Relaxed crystal structures

LiTa2N3 (P63/mcm), relaxed in r2SCAN:
{"group": "P6_3/mcm", "cell": {"a": 5.207, "c": 10.299}, "sites": [["Li", "4d", "1/3", "2/3", 0], ["Ta", "2b", 0, 0, 0], ["Ta", "6g", 0.3565, 0, 0.25], ["N", "12k", 0.3185, 0, 0.6246]]}

ErTa2N4 (Cmcm), relaxed in r2SCAN:
{"group": "Cmcm", "cell": {"a": 3.096, "b": 10.136, "c": 10.282}, "sites": [["Er", "4c", 0, 0.1171, 0.25], ["Ta", "8f", 0, 0.3712, 0.0687], ["N", "4a", 0, 0, 0], ["N", "4c", 0, 0.4465, 0.25], ["N", "8f", 0, 0.2691, 0.6131]]}

ErTa2N4 (Pnma), relaxed in r2SCAN:
{"group": "Pnma", "cell": {"a": 9.475, "b": 3.081, "c": 11.078}, "sites": [["Er", "4c", 0.7554, 0.25, 0.6566], ["Ta", "4c", 0.4175, 0.25, 0.1033], ["Ta", "4c", 0.4305, 0.25, 0.6099], ["N", "4c", 0.2081, 0.25, 0.1714], ["N", "4c", 0.1231, 0.25, 0.4716], ["N", "4c", 0.5262, 0.25, 0.7815], ["N", "4c", 0.415, 0.25, 0.4252]]}
